Relaxed structures from a DFT study of the bcc Mo(110) / 7.8 O atoms per nm² / fcc Cu(111) junction

They can include metastable forms and reference structures, such as a clean host or a free molecule. Learned potentials proposed many of the starting structures, and made any amorphous part.

The stack (Cu70Mo55O6), relaxed in r2SCAN under constraints:
131
Lattice="6.7783 0 0 -0.1807 11.4159 0 0 0 33" pbc="T T F"
Mo 2.149 0.519 6.5
Mo 6.446 1.557 6.5
Mo 3.964 2.595 6.5
Mo 1.483 3.632 6.5
Mo 5.78 4.67 6.5
Mo 3.299 5.708 6.5
Mo 0.818 6.746 6.5
Mo 5.115 7.784 6.5
Mo 2.633 8.821 6.5
Mo 0.152 9.859 6.5
Mo 4.449 10.897 6.5
Mo 0 0 8.729
Mo 4.297 1.038 8.729
Mo 1.816 2.076 8.729
Mo 6.113 3.113 8.729
Mo 3.632 4.151 8.729
Mo 1.15 5.189 8.729
Mo 5.447 6.227 8.729
Mo 2.966 7.265 8.729
Mo 0.485 8.302 8.729
Mo 4.782 9.34 8.729
Mo 2.301 10.378 8.729
Mo 2.151 0.535 10.934
Mo 2.625 8.808 10.943
Mo 0.151 9.85 10.936
Mo 4.45 10.903 10.933
Mo 6.455 1.578 10.95
Mo 3.971 2.615 10.963
Mo 1.495 3.65 10.979
Mo 5.778 4.676 10.992
Mo 3.302 5.703 10.973
Mo 0.816 6.727 10.956
Mo 5.107 7.768 10.951
Mo 0.012 0.039 13.132
Mo 2.329 10.353 13.132
Mo 4.305 1.077 13.153
Mo 1.852 2.123 13.211
Mo 6.15 3.159 13.234
Mo 5.485 6.213 13.24
Mo 2.964 7.228 13.198
Mo 0.482 8.274 13.164
Mo 4.797 9.311 13.151
Mo 3.671 4.168 13.291
Mo 1.191 5.204 13.259
Mo 2.24 0.512 15.288
Mo 2.655 8.848 15.328
Mo 0.211 9.939 15.256
Mo 4.514 10.977 15.268
Mo 6.505 1.587 15.379
Mo 5.071 7.791 15.419
Mo 5.895 4.71 15.526
Mo 3.37 5.751 15.508
Mo 0.9 6.788 15.54
Mo 4.175 2.623 15.569
Mo 1.563 3.659 15.561
O 4.162 9.347 16.537
O 3.723 0.831 16.609
O 1.305 1.809 16.616
O 6.634 8.353 16.556
O 1.688 10.277 16.553
O 6.007 11.272 16.56
Cu 4.432 4.454 17.78
Cu 1.982 5.305 17.795
Cu 0.092 3.72 18.016
Cu 6.367 6.071 17.975
Cu 3.993 6.845 18.043
Cu 2.611 2.952 18.217
Cu 1.669 7.674 18.215
Cu 5.083 2.124 18.266
Cu 6.013 8.506 18.428
Cu 3.617 9.326 18.429
Cu 3.264 0.438 18.487
Cu 0.759 1.285 18.461
Cu 1.211 10.192 18.46
Cu 5.541 11.026 18.466
Cu 0.775 5.101 20.118
Cu 5.62 3.503 20.235
Cu 3.207 4.318 20.174
Cu 5.118 5.908 20.156
Cu 2.694 6.7 20.232
Cu 1.263 2.709 20.331
Cu 0.269 7.482 20.328
Cu 1.79 0.211 20.424
Cu 6.106 1.052 20.397
Cu 3.685 1.888 20.362
Cu 4.595 8.3 20.382
Cu 2.16 9.12 20.388
Cu 6.503 9.954 20.414
Cu 4.061 10.779 20.421
Cu 1.787 4.064 22.343
Cu 6.14 4.868 22.308
Cu 3.709 5.672 22.32
Cu 4.702 0.793 22.42
Cu 2.276 1.617 22.414
Cu 6.627 2.436 22.393
Cu 4.21 3.253 22.362
Cu 1.272 6.469 22.352
Cu 5.607 7.279 22.389
Cu 3.16 8.092 22.405
Cu 0.723 8.911 22.419
Cu 5.06 9.735 22.432
Cu 2.618 10.556 22.431
Cu 0.177 11.384 22.428
Cu 3.299 0.541 24.446
Cu 0.865 1.357 24.446
Cu 5.209 2.172 24.446
Cu 2.776 2.988 24.446
Cu 0.342 3.803 24.446
Cu 4.686 4.618 24.446
Cu 2.253 5.434 24.446
Cu 6.597 6.249 24.446
Cu 4.164 7.065 24.446
Cu 1.73 7.88 24.446
Cu 6.074 8.696 24.446
Cu 3.641 9.511 24.446
Cu 1.207 10.326 24.446
Cu 5.552 11.142 24.446
Cu 1.868 0.307 26.511
Cu 6.212 1.122 26.511
Cu 3.779 1.937 26.511
Cu 1.345 2.753 26.511
Cu 5.689 3.568 26.511
Cu 3.256 4.384 26.511
Cu 0.822 5.199 26.511
Cu 5.166 6.015 26.511
Cu 2.733 6.83 26.511
Cu 0.299 7.645 26.511
Cu 4.644 8.461 26.511
Cu 2.21 9.276 26.511
Cu 6.554 10.092 26.511
Cu 4.121 10.907 26.511

The stack (Cu69Mo55O6), relaxed in r2SCAN under constraints:
130
Lattice="6.7783 0 0 -0.1807 11.4159 0 0 0 33" pbc="T T F"
Mo 2.149 0.519 6.5
Mo 6.446 1.557 6.5
Mo 3.964 2.595 6.5
Mo 1.483 3.632 6.5
Mo 5.78 4.67 6.5
Mo 3.299 5.708 6.5
Mo 0.818 6.746 6.5
Mo 5.115 7.784 6.5
Mo 2.633 8.821 6.5
Mo 0.152 9.859 6.5
Mo 4.449 10.897 6.5
Mo 0 0 8.729
Mo 4.297 1.038 8.729
Mo 1.816 2.076 8.729
Mo 6.113 3.113 8.729
Mo 3.632 4.151 8.729
Mo 1.15 5.189 8.729
Mo 5.447 6.227 8.729
Mo 2.966 7.265 8.729
Mo 0.485 8.302 8.729
Mo 4.782 9.34 8.729
Mo 2.301 10.378 8.729
Mo 0.812 6.728 10.949
Mo 5.114 7.77 10.937
Mo 2.629 8.815 10.938
Mo 0.148 9.866 10.941
Mo 2.155 0.531 10.958
Mo 6.45 1.572 10.959
Mo 3.967 2.598 10.967
Mo 1.491 3.626 10.982
Mo 5.776 4.655 10.97
Mo 3.295 5.692 10.959
Mo 4.454 10.906 10.953
Mo 0.471 8.278 13.147
Mo 4.739 9.367 13.147
Mo 6.767 0.019 13.181
Mo 4.299 1.07 13.204
Mo 1.79 2.092 13.229
Mo 6.086 3.103 13.24
Mo 1.126 5.153 13.216
Mo 5.411 6.188 13.197
Mo 2.957 7.239 13.16
Mo 2.268 10.397 13.172
Mo 3.607 4.139 13.262
Mo 0.751 6.751 15.349
Mo 4.997 7.806 15.302
Mo 0.048 9.75 15.302
Mo 2.18 0.511 15.406
Mo 2.546 8.749 15.356
Mo 4.387 10.851 15.351
Mo 6.375 1.509 15.505
Mo 3.931 2.571 15.486
Mo 1.427 3.6 15.491
Mo 5.727 4.643 15.509
Mo 3.101 5.693 15.515
O 5.959 6.466 16.543
O 0.411 11.385 16.519
O 3.534 7.426 16.632
O 2.843 10.41 16.583
O 1.046 8.439 16.683
O 5.335 9.443 16.665
Cu 6.489 3.19 17.722
Cu 4.011 4.044 17.725
Cu 2.186 2.356 17.793
Cu 4.618 1.535 17.865
Cu 1.593 4.853 17.873
Cu 0.259 0.789 18.263
Cu 5.926 5.574 18.287
Cu 3.483 6.43 18.322
Cu 1.115 7.257 18.333
Cu 4.953 10.547 18.322
Cu 2.567 11.323 18.291
Cu 5.395 8.101 18.391
Cu 0.63 9.685 18.392
Cu 5.09 3.015 19.95
Cu 2.657 3.805 19.991
Cu 3.17 1.397 20.112
Cu 0.755 2.207 20.118
Cu 5.565 0.585 20.216
Cu 0.232 4.581 20.162
Cu 4.528 5.399 20.257
Cu 2.084 6.199 20.277
Cu 6.443 7.038 20.301
Cu 3.987 7.865 20.314
Cu 1.621 8.673 20.326
Cu 5.933 9.515 20.336
Cu 3.504 10.312 20.299
Cu 1.085 11.155 20.284
Cu 6.09 1.96 22.227
Cu 3.672 2.765 22.173
Cu 1.242 3.564 22.224
Cu 4.16 0.333 22.291
Cu 1.746 1.146 22.273
Cu 5.572 4.362 22.255
Cu 3.12 5.171 22.292
Cu 0.676 5.987 22.313
Cu 5.023 6.804 22.328
Cu 2.586 7.621 22.334
Cu 0.152 8.45 22.339
Cu 4.495 9.274 22.333
Cu 2.065 10.096 22.328
Cu 6.41 10.932 22.317
Cu 2.739 0.066 24.348
Cu 0.305 0.881 24.348
Cu 4.65 1.697 24.348
Cu 2.216 2.512 24.348
Cu 6.561 3.328 24.348
Cu 4.127 4.143 24.348
Cu 1.693 4.958 24.348
Cu 6.038 5.774 24.348
Cu 3.604 6.589 24.348
Cu 1.17 7.405 24.348
Cu 5.515 8.22 24.348
Cu 3.081 9.035 24.348
Cu 0.648 9.851 24.348
Cu 4.992 10.666 24.348
Cu 5.653 0.647 26.413
Cu 3.219 1.462 26.413
Cu 0.785 2.277 26.413
Cu 5.13 3.093 26.413
Cu 2.696 3.908 26.413
Cu 0.262 4.724 26.413
Cu 4.607 5.539 26.413
Cu 2.173 6.354 26.413
Cu 6.518 7.17 26.413
Cu 4.084 7.985 26.413
Cu 1.65 8.801 26.413
Cu 5.995 9.616 26.413
Cu 3.561 10.432 26.413
Cu 1.128 11.247 26.413

The stack (Cu68Mo55O6), relaxed in r2SCAN under constraints:
129
Lattice="6.7783 0 0 -0.1807 11.4159 0 0 0 33" pbc="T T F"
Mo 2.149 0.519 6.5
Mo 6.446 1.557 6.5
Mo 3.964 2.595 6.5
Mo 1.483 3.632 6.5
Mo 5.78 4.67 6.5
Mo 3.299 5.708 6.5
Mo 0.818 6.746 6.5
Mo 5.115 7.784 6.5
Mo 2.633 8.821 6.5
Mo 0.152 9.859 6.5
Mo 4.449 10.897 6.5
Mo 0 0 8.729
Mo 4.297 1.038 8.729
Mo 1.816 2.076 8.729
Mo 6.113 3.113 8.729
Mo 3.632 4.151 8.729
Mo 1.15 5.189 8.729
Mo 5.447 6.227 8.729
Mo 2.966 7.265 8.729
Mo 0.485 8.302 8.729
Mo 4.782 9.34 8.729
Mo 2.301 10.378 8.729
Mo 6.442 1.539 10.948
Mo 3.964 2.58 10.935
Mo 1.484 3.629 10.938
Mo 5.779 4.679 10.941
Mo 2.147 0.501 10.958
Mo 3.306 5.719 10.951
Mo 0.826 6.759 10.959
Mo 5.121 7.799 10.963
Mo 2.635 8.823 10.972
Mo 0.16 9.853 10.983
Mo 4.444 10.88 10.97
Mo 6.097 3.087 13.138
Mo 4.266 1.001 13.195
Mo 1.808 2.048 13.156
Mo 3.597 4.182 13.151
Mo 1.127 5.213 13.167
Mo 5.442 6.251 13.183
Mo 2.965 7.297 13.208
Mo 0.46 8.314 13.242
Mo 4.754 9.327 13.243
Mo 6.572 11.374 13.209
Mo 2.277 10.366 13.264
Mo 3.86 2.616 15.311
Mo 1.386 3.558 15.312
Mo 5.709 4.588 15.307
Mo 6.376 1.545 15.35
Mo 3.242 5.66 15.361
Mo 0.858 6.723 15.437
Mo 1.954 0.501 15.511
Mo 5.046 7.718 15.519
Mo 2.603 8.785 15.494
Mo 0.089 9.842 15.484
Mo 4.382 10.887 15.519
O 4.801 1.297 16.562
O 2.385 2.288 16.633
O 6.662 3.205 16.609
O 4.205 4.263 16.591
O 1.743 5.169 16.649
O 6.045 6.183 16.57
Cu 5.02 9.387 17.71
Cu 2.547 10.285 17.721
Cu 0.707 8.581 17.759
Cu 0.13 11.113 17.844
Cu 3.162 7.749 17.87
Cu 4.66 0.393 18.252
Cu 2.205 1.248 18.275
Cu 6.578 2.232 18.307
Cu 1.904 3.786 18.35
Cu 1.246 6.218 18.266
Cu 5.489 6.921 18.269
Cu 4.507 4.335 18.445
Cu 6.434 9.651 19.928
Cu 2.109 8.803 19.96
Cu 4.528 8.051 20.121
Cu 3.996 10.446 20.106
Cu 1.593 11.235 20.11
Cu 6.155 0.687 20.167
Cu 3.704 1.515 20.224
Cu 0.713 4.779 20.227
Cu 2.71 6.371 20.153
Cu 0.226 7.244 20.188
Cu 1.267 2.331 20.271
Cu 5.582 3.157 20.292
Cu 5.111 5.612 20.321
Cu 3.177 3.944 20.36
Cu 1.1 9.872 22.143
Cu 3.205 0.091 22.236
Cu 1.656 7.467 22.223
Cu 5.978 8.278 22.209
Cu 3.532 9.086 22.189
Cu 5.464 10.687 22.186
Cu 0.785 0.896 22.256
Cu 5.137 1.716 22.274
Cu 2.698 2.534 22.307
Cu 0.269 3.374 22.294
Cu 4.615 4.197 22.322
Cu 2.163 5.027 22.292
Cu 6.535 5.845 22.294
Cu 4.067 6.664 22.274
Cu 4.644 0.348 24.309
Cu 2.21 1.163 24.309
Cu 6.555 1.979 24.309
Cu 4.121 2.794 24.309
Cu 1.688 3.609 24.309
Cu 6.032 4.425 24.309
Cu 3.598 5.24 24.309
Cu 1.165 6.056 24.309
Cu 5.509 6.871 24.309
Cu 3.075 7.686 24.309
Cu 0.642 8.502 24.309
Cu 4.986 9.317 24.309
Cu 2.553 10.133 24.309
Cu 0.119 10.948 24.309
Cu 6.075 0.582 26.375
Cu 3.641 1.398 26.375
Cu 1.208 2.213 26.375
Cu 5.552 3.029 26.375
Cu 3.118 3.844 26.375
Cu 0.685 4.66 26.375
Cu 5.029 5.475 26.375
Cu 2.595 6.29 26.375
Cu 0.162 7.106 26.375
Cu 4.506 7.921 26.375
Cu 2.073 8.737 26.375
Cu 6.417 9.552 26.375
Cu 3.983 10.367 26.375
Cu 1.55 11.183 26.375

The stack (Cu68Mo55O6), relaxed in r2SCAN under constraints:
129
Lattice="6.7783 0 0 -0.1807 11.4159 0 0 0 33" pbc="T T F"
Mo 2.149 0.519 6.5
Mo 6.446 1.557 6.5
Mo 3.964 2.595 6.5
Mo 1.483 3.632 6.5
Mo 5.78 4.67 6.5
Mo 3.299 5.708 6.5
Mo 0.818 6.746 6.5
Mo 5.115 7.784 6.5
Mo 2.633 8.821 6.5
Mo 0.152 9.859 6.5
Mo 4.449 10.897 6.5
Mo 0 0 8.729
Mo 4.297 1.038 8.729
Mo 1.816 2.076 8.729
Mo 6.113 3.113 8.729
Mo 3.632 4.151 8.729
Mo 1.15 5.189 8.729
Mo 5.447 6.227 8.729
Mo 2.966 7.265 8.729
Mo 0.485 8.302 8.729
Mo 4.782 9.34 8.729
Mo 2.301 10.378 8.729
Mo 3.962 2.58 10.941
Mo 1.479 3.625 10.94
Mo 5.775 4.676 10.942
Mo 2.144 0.504 10.962
Mo 6.441 1.54 10.954
Mo 3.303 5.716 10.952
Mo 0.824 6.757 10.956
Mo 5.119 7.8 10.956
Mo 2.635 8.826 10.966
Mo 0.159 9.855 10.981
Mo 4.445 10.885 10.972
Mo 6.097 3.084 13.15
Mo 4.26 1.003 13.206
Mo 1.808 2.051 13.174
Mo 3.588 4.171 13.152
Mo 1.119 5.205 13.168
Mo 5.436 6.245 13.174
Mo 2.965 7.297 13.194
Mo 0.458 8.319 13.222
Mo 4.752 9.331 13.233
Mo 6.57 11.382 13.22
Mo 2.276 10.369 13.259
Mo 3.853 2.625 15.349
Mo 5.68 4.568 15.295
Mo 3.237 5.664 15.34
Mo 6.366 1.56 15.364
Mo 1.387 3.556 15.367
Mo 0.854 6.734 15.401
Mo 1.948 0.506 15.518
Mo 5.044 7.73 15.492
Mo 2.599 8.795 15.477
Mo 0.088 9.828 15.472
Mo 4.381 10.882 15.512
O 6.043 6.199 16.511
O 4.801 1.283 16.575
O 2.376 2.245 16.646
O 4.186 4.29 16.63
O 1.7 5.216 16.584
O 6.662 3.246 16.7
Cu 0.791 8.524 17.731
Cu 5.076 9.358 17.692
Cu 2.624 10.223 17.735
Cu 3.228 7.686 17.839
Cu 0.22 11.017 17.851
Cu 4.729 0.333 18.248
Cu 2.317 1.214 18.275
Cu 6.716 1.982 18.279
Cu 6.142 4.4 18.327
Cu 3.731 5.212 18.285
Cu 1.339 6.093 18.29
Cu 5.622 6.954 18.254
Cu 6.506 9.498 19.915
Cu 2.164 8.693 19.963
Cu 4.584 7.918 20.14
Cu 4.07 10.311 20.075
Cu 1.652 11.12 20.08
Cu 6.206 0.527 20.18
Cu 3.23 3.782 20.219
Cu 0.83 4.612 20.233
Cu 2.745 6.262 20.229
Cu 0.292 7.087 20.208
Cu 3.751 1.358 20.253
Cu 1.321 2.181 20.274
Cu 5.644 2.978 20.251
Cu 5.156 5.446 20.257
Cu 4.773 0.285 22.249
Cu 3.191 7.677 22.223
Cu 0.768 8.487 22.187
Cu 5.122 9.29 22.178
Cu 2.677 10.084 22.176
Cu 0.25 10.887 22.199
Cu 2.325 1.097 22.269
Cu 6.666 1.921 22.28
Cu 4.235 2.747 22.276
Cu 1.807 3.57 22.275
Cu 6.155 4.387 22.278
Cu 3.718 5.208 22.274
Cu 1.285 6.034 22.268
Cu 5.626 6.857 22.257
Cu 3.343 0.071 24.3
Cu 0.909 0.886 24.3
Cu 5.254 1.702 24.3
Cu 2.82 2.517 24.3
Cu 0.386 3.333 24.3
Cu 4.731 4.148 24.3
Cu 2.297 4.964 24.3
Cu 6.642 5.779 24.3
Cu 4.208 6.594 24.3
Cu 1.774 7.41 24.3
Cu 6.119 8.225 24.3
Cu 3.685 9.041 24.3
Cu 1.251 9.856 24.3
Cu 5.596 10.671 24.3
Cu 6.257 0.652 26.365
Cu 3.823 1.467 26.365
Cu 1.389 2.283 26.365
Cu 5.734 3.098 26.365
Cu 3.3 3.913 26.365
Cu 0.866 4.729 26.365
Cu 5.211 5.544 26.365
Cu 2.777 6.36 26.365
Cu 0.343 7.175 26.365
Cu 4.688 7.99 26.365
Cu 2.254 8.806 26.365
Cu 6.599 9.621 26.365
Cu 4.165 10.437 26.365
Cu 1.731 11.252 26.365

The stack (Cu67Mo55O6), relaxed in r2SCAN under constraints:
128
Lattice="6.7783 0 0 -0.1807 11.4159 0 0 0 33" pbc="T T F"
Mo 2.149 0.519 6.5
Mo 6.446 1.557 6.5
Mo 3.964 2.595 6.5
Mo 1.483 3.632 6.5
Mo 5.78 4.67 6.5
Mo 3.299 5.708 6.5
Mo 0.818 6.746 6.5
Mo 5.115 7.784 6.5
Mo 2.633 8.821 6.5
Mo 0.152 9.859 6.5
Mo 4.449 10.897 6.5
Mo 0 0 8.729
Mo 4.297 1.038 8.729
Mo 1.816 2.076 8.729
Mo 6.113 3.113 8.729
Mo 3.632 4.151 8.729
Mo 1.15 5.189 8.729
Mo 5.447 6.227 8.729
Mo 2.966 7.265 8.729
Mo 0.485 8.302 8.729
Mo 4.782 9.34 8.729
Mo 2.301 10.378 8.729
Mo 5.784 4.663 10.942
Mo 3.303 5.714 10.937
Mo 0.821 6.761 10.937
Mo 5.123 7.802 10.949
Mo 2.149 0.517 10.972
Mo 6.444 1.542 10.962
Mo 3.959 2.582 10.959
Mo 1.479 3.623 10.951
Mo 2.64 8.839 10.958
Mo 0.16 9.877 10.972
Mo 4.445 10.904 10.985
Mo 1.19 5.163 13.146
Mo 5.47 6.252 13.144
Mo 0.033 0.013 13.246
Mo 4.328 1.027 13.239
Mo 1.821 2.042 13.209
Mo 6.119 3.089 13.181
Mo 3.662 4.128 13.167
Mo 2.983 7.294 13.155
Mo 0.525 8.342 13.194
Mo 4.816 9.383 13.214
Mo 2.332 10.393 13.264
Mo 1.54 3.684 15.336
Mo 5.86 4.751 15.312
Mo 3.399 5.797 15.325
Mo 0.937 6.732 15.31
Mo 3.937 2.613 15.439
Mo 5.202 7.798 15.351
Mo 2.192 0.559 15.499
Mo 6.511 1.63 15.523
Mo 2.84 8.842 15.502
Mo 0.23 9.873 15.526
Mo 4.521 10.928 15.498
O 5.505 3.151 16.589
O 3.066 4.153 16.559
O 0.59 5.091 16.582
O 4.909 6.134 16.606
O 2.42 7.089 16.61
O -0.004 8.039 16.569
Cu 2.162 10.48 17.712
Cu 6.469 11.388 17.709
Cu 4.174 0.789 17.787
Cu 4.57 9.62 17.827
Cu 1.78 1.64 17.905
Cu 6.202 2.436 18.231
Cu 0.247 8.95 18.24
Cu 5.089 7.046 18.304
Cu 2.691 8.034 18.255
Cu 2.741 4.028 18.39
Cu 0.303 5.025 18.435
Cu 5.028 11.057 19.92
Cu 2.773 0.443 19.972
Cu 0.333 1.237 20.087
Cu 4.639 2.075 20.086
Cu 5.519 8.6 20.147
Cu 3.114 9.441 20.101
Cu 0.694 10.252 20.123
Cu 4.223 4.52 20.214
Cu 3.639 6.949 20.246
Cu 1.199 7.753 20.199
Cu 2.227 2.825 20.264
Cu 6.598 3.677 20.298
Cu 1.789 5.31 20.267
Cu 6.097 6.147 20.303
Cu 4.188 0.655 22.154
Cu 1.751 1.447 22.221
Cu 6.098 2.268 22.238
Cu 3.691 3.097 22.248
Cu 2.634 8.032 22.249
Cu 0.192 8.837 22.233
Cu 4.535 9.664 22.195
Cu 2.107 10.463 22.193
Cu 6.431 11.26 22.178
Cu 1.257 3.915 22.301
Cu 5.598 4.744 22.295
Cu 3.182 5.564 22.277
Cu 0.748 6.385 22.282
Cu 5.072 7.22 22.278
Cu 1.279 0.09 24.297
Cu 5.624 0.906 24.297
Cu 3.19 1.721 24.297
Cu 0.756 2.536 24.297
Cu 5.101 3.352 24.297
Cu 2.667 4.167 24.297
Cu 0.233 4.983 24.297
Cu 4.578 5.798 24.297
Cu 2.144 6.614 24.297
Cu 6.489 7.429 24.297
Cu 4.055 8.244 24.297
Cu 1.621 9.06 24.297
Cu 5.966 9.875 24.297
Cu 3.532 10.691 24.297
Cu 2.71 0.325 26.362
Cu 0.276 1.14 26.362
Cu 4.621 1.956 26.362
Cu 2.187 2.771 26.362
Cu 6.532 3.587 26.362
Cu 4.098 4.402 26.362
Cu 1.664 5.217 26.362
Cu 6.009 6.033 26.362
Cu 3.575 6.848 26.362
Cu 1.141 7.664 26.362
Cu 5.486 8.479 26.362
Cu 3.052 9.294 26.362
Cu 0.619 10.11 26.362
Cu 4.963 10.925 26.362

One of the parted halves (Mo55O6), relaxed in r2SCAN with the first 22 atoms held:
61
Lattice="6.7783 0 0 -0.1807 11.4159 0 0 0 33" pbc="T T F"
Mo 2.149 0.519 6.5
Mo 6.446 1.557 6.5
Mo 3.964 2.595 6.5
Mo 1.483 3.632 6.5
Mo 5.78 4.67 6.5
Mo 3.299 5.708 6.5
Mo 0.818 6.746 6.5
Mo 5.115 7.784 6.5
Mo 2.633 8.821 6.5
Mo 0.152 9.859 6.5
Mo 4.449 10.897 6.5
Mo 0 0 8.729
Mo 4.297 1.038 8.729
Mo 1.816 2.076 8.729
Mo 6.113 3.113 8.729
Mo 3.632 4.151 8.729
Mo 1.15 5.189 8.729
Mo 5.447 6.227 8.729
Mo 2.966 7.265 8.729
Mo 0.485 8.302 8.729
Mo 4.782 9.34 8.729
Mo 2.301 10.378 8.729
Mo 6.448 1.548 10.945
Mo 3.294 5.716 10.943
Mo 2.157 0.513 10.951
Mo 3.964 2.596 10.952
Mo 1.483 3.63 10.968
Mo 5.786 4.669 10.952
Mo 0.805 6.745 10.95
Mo 5.122 7.781 10.973
Mo 2.627 8.816 10.962
Mo 0.155 9.862 10.962
Mo 4.444 10.895 10.969
Mo 0.017 0.019 13.187
Mo 4.299 1.038 13.183
Mo 1.789 2.078 13.193
Mo 6.088 3.123 13.207
Mo 3.649 4.144 13.178
Mo 1.163 5.194 13.201
Mo 5.411 6.222 13.192
Mo 2.929 7.245 13.175
Mo 4.776 9.336 13.212
Mo 2.278 10.375 13.237
Mo 0.494 8.309 13.251
Mo 1.463 3.623 15.279
Mo 5.053 7.744 15.279
Mo 4.481 10.914 15.285
Mo 2.185 0.535 15.403
Mo 3.882 2.587 15.354
Mo 5.794 4.667 15.404
Mo 0.759 6.722 15.396
Mo 6.437 1.518 15.454
Mo 3.272 5.701 15.502
Mo 2.712 8.805 15.524
Mo 0.026 9.88 15.562
O -0.042 3.241 16.533
O 6.562 8.16 16.547
O 2.96 10.511 16.541
O 0.599 0.111 16.609
O 4.129 4.199 16.551
O 2.361 7.149 16.594

One of the parted halves (CuMo55O6), relaxed in r2SCAN with the first 22 atoms held:
62
Lattice="6.7783 0 0 -0.1807 11.4159 0 0 0 33" pbc="T T F"
Mo 2.149 0.519 6.5
Mo 6.446 1.557 6.5
Mo 3.964 2.595 6.5
Mo 1.483 3.632 6.5
Mo 5.78 4.67 6.5
Mo 3.299 5.708 6.5
Mo 0.818 6.746 6.5
Mo 5.115 7.784 6.5
Mo 2.633 8.821 6.5
Mo 0.152 9.859 6.5
Mo 4.449 10.897 6.5
Mo 0 0 8.729
Mo 4.297 1.038 8.729
Mo 1.816 2.076 8.729
Mo 6.113 3.113 8.729
Mo 3.632 4.151 8.729
Mo 1.15 5.189 8.729
Mo 5.447 6.227 8.729
Mo 2.966 7.265 8.729
Mo 0.485 8.302 8.729
Mo 4.782 9.34 8.729
Mo 2.301 10.378 8.729
Mo 5.106 7.78 10.948
Mo 0.141 9.858 10.946
Mo 2.138 0.513 10.957
Mo 6.456 1.572 10.952
Mo 3.958 2.592 10.958
Mo 1.495 3.636 10.955
Mo 5.774 4.671 10.971
Mo 3.297 5.706 10.954
Mo 0.819 6.747 10.968
Mo 2.637 8.827 10.957
Mo 4.461 10.907 10.962
Mo 4.279 1.033 13.165
Mo 1.807 2.052 13.209
Mo 6.09 3.092 13.178
Mo 3.613 4.151 13.244
Mo 1.135 5.181 13.202
Mo 5.405 6.199 13.224
Mo 2.967 7.263 13.209
Mo 0.451 8.303 13.165
Mo 4.757 9.34 13.207
Mo 2.272 10.36 13.16
Mo 6.588 11.409 13.224
Mo 0.743 6.771 15.289
Mo 4.317 10.855 15.344
Mo 2.184 0.524 15.433
Mo 6.324 1.51 15.389
Mo 3.993 2.618 15.447
Mo 1.372 3.51 15.389
Mo 5.782 4.649 15.429
Mo 2.515 8.738 15.375
Mo 0.17 9.889 15.428
Mo 3.15 5.687 15.532
Mo 5.102 7.825 15.48
O 0.5 0.171 16.557
O 2.357 2.188 16.59
O 4.2 4.276 16.616
O 6.067 6.389 16.616
O 3.446 7.416 16.597
O 5.284 9.547 16.559
Cu 1.076 5.173 17.263

One of the parted halves (Mo55O6), relaxed in r2SCAN with the first 22 atoms held:
61
Lattice="6.7783 0 0 -0.1807 11.4159 0 0 0 33" pbc="T T F"
Mo 2.149 0.519 6.5
Mo 6.446 1.557 6.5
Mo 3.964 2.595 6.5
Mo 1.483 3.632 6.5
Mo 5.78 4.67 6.5
Mo 3.299 5.708 6.5
Mo 0.818 6.746 6.5
Mo 5.115 7.784 6.5
Mo 2.633 8.821 6.5
Mo 0.152 9.859 6.5
Mo 4.449 10.897 6.5
Mo 0 0 8.729
Mo 4.297 1.038 8.729
Mo 1.816 2.076 8.729
Mo 6.113 3.113 8.729
Mo 3.632 4.151 8.729
Mo 1.15 5.189 8.729
Mo 5.447 6.227 8.729
Mo 2.966 7.265 8.729
Mo 0.485 8.302 8.729
Mo 4.782 9.34 8.729
Mo 2.301 10.378 8.729
Mo 1.478 3.629 10.935
Mo 2.143 0.511 10.971
Mo 6.447 1.554 10.959
Mo 3.965 2.598 10.955
Mo 5.787 4.672 10.963
Mo 3.295 5.697 10.956
Mo 0.828 6.751 10.968
Mo 5.1 7.779 10.952
Mo 2.645 8.827 10.956
Mo 0.142 9.845 10.963
Mo 4.462 10.901 10.953
Mo 4.294 1.048 13.209
Mo 1.819 2.083 13.206
Mo 6.128 3.133 13.2
Mo 3.593 4.145 13.172
Mo 1.155 5.198 13.209
Mo 5.443 6.207 13.17
Mo 2.966 7.273 13.221
Mo 0.472 8.295 13.179
Mo 4.769 9.321 13.23
Mo 2.296 10.381 13.169
Mo 6.576 11.404 13.248
Mo 5.7 4.678 15.311
Mo 3.383 5.737 15.326
Mo 2.144 0.477 15.387
Mo 6.426 1.571 15.385
Mo 4.014 2.569 15.408
Mo 0.721 6.699 15.412
Mo 5.189 7.825 15.43
Mo 2.506 8.793 15.406
Mo 0.197 9.883 15.431
Mo 4.302 10.862 15.441
Mo 1.463 3.531 15.552
O 0.532 4.995 16.534
O 2.442 7.124 16.521
O 0.582 0.127 16.565
O 4.885 1.122 16.56
O 2.426 2.16 16.587
O 5.298 9.43 16.585
